Relaxed crystal structures

Th2SnN2 (I4/mmm), relaxed in r2SCAN:
{"group": "I4/mmm", "cell": {"a": 4.026, "c": 14.516}, "sites": [["Th", "4e", 0, 0, 0.3303], ["Sn", "2a", 0, 0, 0], ["N", "4d", 0, 0.5, 0.25]]}

Th2GeN2 (I4/mmm), relaxed in r2SCAN:
{"group": "I4/mmm", "cell": {"a": 4.045, "c": 13.117}, "sites": [["Th", "4e", 0, 0, 0.3387], ["Ge", "2a", 0, 0, 0], ["N", "4d", 0, 0.5, 0.25]]}

Th2SiN2 (I4/mmm), relaxed in r2SCAN:
{"group": "I4/mmm", "cell": {"a": 4.057, "c": 12.795}, "sites": [["Th", "4e", 0, 0, 0.3408], ["Si", "2a", 0, 0, 0], ["N", "4d", 0, 0.5, 0.25]]}
